Relaxed surfaces of HgMoO4 (I41/a)

Miller indices refer to the conventional cell with roughly a = 5.2 Å, c = 11.6 Å. A slab's termination, or an adsorbate's site, needn't be the most stable one. Unless it was free, the lattice is the bulk crystal's, which may come from another functional.

A (123) slab (12 Hg, 12 Mo and 48 O atoms), relaxed in r2SCAN with the first 28 atoms held:
72
Lattice="6.7675 0 0 -2.0349 11.5574 0 0 0 28.244" pbc="T T F"
Hg -0.012 4.764 11.88
O 0.631 7.157 12.051
O 2.73 0.584 12.207
Hg 3.372 2.977 12.378
O 0.984 2.66 12.744
O 2.953 10.467 12.809
Mo -0.012 1.19 12.876
O 3.395 7.333 12.982
O 4.698 4.817 13.269
O 5.14 1.682 13.442
Mo 1.337 10.96 13.375
O 0.341 9.489 13.507
Hg 4.721 9.172 13.873
O 0.631 0.007 14.044
O 0.695 4.992 14.2
Hg 1.337 7.385 14.371
O -1.05 7.068 14.737
O 2.953 3.318 14.802
Mo 4.721 5.597 14.869
O 3.395 0.183 14.975
O 2.663 9.225 15.262
Mo 1.337 3.81 15.368
O 3.105 6.09 15.435
O 0.341 2.34 15.5
Hg 4.721 2.023 15.866
O 5.363 4.415 16.037
O -1.34 9.4 16.193
Hg 1.337 0.235 16.364
O 2.256 3.11 7.259
O 5.162 2.578 8.08
O 3.618 5.23 8.541
Hg 5.637 5.111 8.646
Mo 2.394 3.893 8.736
O 0.63 1.229 8.861
O 0.802 4.698 9.104
O -0.203 7.613 9.266
Mo 5.758 1.684 9.412
O 4.633 0.216 9.519
Hg 2.282 0.305 9.865
O 2.866 2.683 9.979
O 2.765 7.665 10.214
Hg 3.317 9.928 10.435
O 0.892 9.82 10.624
O 5.704 2.867 10.767
Mo -0.062 8.291 10.827
O 5.068 6.106 10.939
O -0.062 0.413 11.293
O 2.424 5.02 11.44
Mo 3.397 6.526 11.394
O 5.089 8.911 11.353
Mo 2.661 10.031 16.85
O 3.635 11.537 16.804
O 0.969 7.646 16.891
O 1.387 4.587 16.951
O 0.99 10.451 17.305
Mo -0.647 8.266 17.417
O 2.389 2.132 17.477
O 5.166 6.737 17.62
Hg 2.742 6.629 17.809
O 3.293 8.892 18.03
O 5.227 2.316 18.265
Hg 5.811 4.694 18.379
O 3.46 4.784 18.725
Mo 2.336 3.316 18.832
O -0.507 8.944 18.978
O 0.523 0.301 19.14
O 0.696 3.771 19.383
Mo 5.699 1.107 19.508
Hg 0.421 11.446 19.598
O 2.44 11.327 19.703
O 2.931 2.421 20.164
O 5.837 1.89 20.985

A (213) slab (12 Hg, 12 Mo and 48 O atoms), relaxed in r2SCAN with the first 30 atoms held:
72
Lattice="6.7675 0 0 2.0349 11.5574 0 0 0 27.5939" pbc="T T F"
Hg 7.111 10.664 11.555
O 4.723 10.203 11.704
O 6.691 2.552 11.813
O 2.111 9.005 11.796
O 4.08 1.354 11.904
Hg 1.692 0.894 12.053
O 4.433 4.296 12.164
O 7.134 6.929 12.332
Mo 5.076 2.681 12.551
Mo 1.692 4.468 13.05
O 6.402 0.22 13.269
O 2.334 2.853 13.437
Hg 5.076 6.256 13.548
O 2.688 5.795 13.697
O 6.844 4.597 13.788
O 6.691 9.702 13.805
O 4.08 8.503 13.897
Hg 1.692 8.043 14.046
O 4.433 11.446 14.157
O 5.099 2.521 14.325
Mo 5.076 9.83 14.544
Mo 6.425 0.06 15.043
O 6.402 7.369 15.262
O 2.334 10.002 15.43
Hg 3.041 1.848 15.541
O 0.653 1.387 15.69
O 4.809 0.189 15.781
O 4.656 5.294 15.798
O 2.045 4.095 15.89
Hg 6.425 3.635 16.039
O 3.301 2.109 7.26
O 7.369 10.421 7.566
O 3.217 11.434 7.662
O 5.952 1.77 8.28
Hg 5.494 9.885 8.267
Mo 6.438 0.038 8.43
Mo 3.624 2.022 8.909
O 3.834 9.106 9.237
O 4.063 0.36 9.398
O 4.576 3.569 9.492
Hg 6.929 3.514 9.573
O 2.034 2.283 9.723
O 6.42 5.77 9.685
Hg 3.628 5.343 9.918
O 2.324 6.962 9.977
O 6.745 8.547 10.041
O 2.041 11.285 10.182
Mo 7.352 7 10.562
Mo 3.728 8.872 11.025
O 1.58 4.693 11.3
O 4.514 7.358 11.436
O 2.254 6.941 16.158
O 5.187 9.606 16.294
Mo 3.04 5.426 16.569
Mo 6.183 7.299 17.032
O 4.727 3.014 17.412
O 6.79 5.752 17.553
O 4.443 7.336 17.617
Hg 3.14 8.955 17.676
O 2.699 0.458 17.871
O 7.115 8.529 17.909
Hg 6.606 10.785 18.021
O 2.192 10.73 18.102
O 0.669 2.381 18.196
O 2.933 5.193 18.357
Mo 1.108 0.72 18.685
Mo 5.062 2.703 19.164
O 5.548 0.971 19.314
Hg 1.273 4.414 19.327
O 3.551 2.865 19.932
O 6.166 3.878 20.027
O 1.432 0.633 20.334

A (001) slab (8 Hg, 8 Mo and 32 O atoms), relaxed in r2SCAN with the first 16 atoms held:
48
Lattice="5.2481 0 0 0 10.4962 0 0 0 25.0284" pbc="T T F"
Hg 3.936 0 11.099
Mo 1.312 2.624 11.099
Hg 3.936 5.248 11.099
Mo 1.312 7.872 11.099
O 0.057 1.825 12.079
O 2.567 3.423 12.079
O 0.057 7.073 12.079
O 2.567 8.671 12.079
O 2.567 0.799 12.949
O 0.057 4.449 12.949
O 2.567 6.047 12.949
O 0.057 9.697 12.949
Mo 1.312 0 13.929
Hg 3.936 2.624 13.929
Mo 1.312 5.248 13.929
Hg 3.936 7.872 13.929
O 4.917 3.183 7.19
O 2.947 7.315 7.188
O 2.649 1.506 7.282
O 5.218 8.987 7.28
Hg 1.311 10.494 8.133
Mo 4.085 8.021 8.249
Mo 3.782 2.472 8.251
Hg 1.308 5.245 8.452
O 2.905 3.92 9.012
O 4.959 6.57 9.008
O 4.74 1.326 9.252
O 3.13 9.164 9.256
O 2.14 1.434 10.081
O 0.483 9.056 10.077
O 0.371 3.859 10.202
O 2.246 6.636 10.201
O 0.377 1.226 14.836
O 2.244 4 14.821
O 0.464 6.428 14.949
O 2.123 9.299 14.947
O 3.089 6.492 15.757
O 4.699 9.153 15.794
O 4.934 3.907 15.978
O 2.887 1.253 16.06
Hg 1.325 2.633 16.581
Mo 4.009 5.318 16.751
Mo 3.708 10.266 16.811
Hg 1.221 7.801 16.893
O 2.554 9.283 17.745
O 2.849 4.565 17.771
O 5.124 6.264 17.75
O 4.819 0.431 17.918

A (112) slab (8 Hg, 8 Mo and 32 O atoms), relaxed in r2SCAN:
48
Lattice="6.7675 0 0 0 7.422 0 0 0 27.393" pbc="T T F"
O 3.654 0.758 7.257
O 6.762 0.173 8.104
O 2.255 5.985 8.445
O 6.314 4.814 8.661
Mo 3.76 1.021 8.914
Mo 0.583 6.268 9.026
O 4.782 2.544 9.093
Hg 0.299 2.644 9.117
Hg 3.942 4.724 9.059
O 2.114 1.491 9.54
O 4.471 7.007 9.729
O 1.656 4.333 10.461
O 0.464 6.801 10.749
O 4.506 4.264 11.344
O 6.691 2.438 11.523
O 4.079 1.372 11.8
Hg 1.731 0.92 12.107
Hg 5.124 6.534 12.072
Mo 5.082 2.8 12.177
Mo 1.709 4.657 12.195
O 2.731 6.113 12.436
O 0.085 4.972 12.85
O 2.373 3.181 12.953
O 6.4 0.608 13.465
O 5.1 3.103 13.928
O 2.36 0.53 14.441
O 4.648 6.161 14.543
O 2.002 5.02 14.957
Mo 6.419 0.911 15.216
Mo 3.024 6.476 15.198
Hg 3.001 2.791 15.286
Hg 6.376 4.599 15.321
O 0.654 2.339 15.593
O 4.809 1.273 15.87
O 0.227 6.869 16.049
O 4.269 4.332 16.644
O 3.076 6.8 16.932
O 0.262 4.126 17.664
O 2.618 2.22 17.853
Hg 4.434 1.067 18.276
O 6.718 1.167 18.3
Hg 0.79 6.409 18.334
Mo 4.15 4.864 18.367
Mo 0.973 2.69 18.479
O 5.186 6.319 18.732
O 2.477 5.148 18.948
O 4.738 3.538 19.289
O 1.079 2.953 20.136
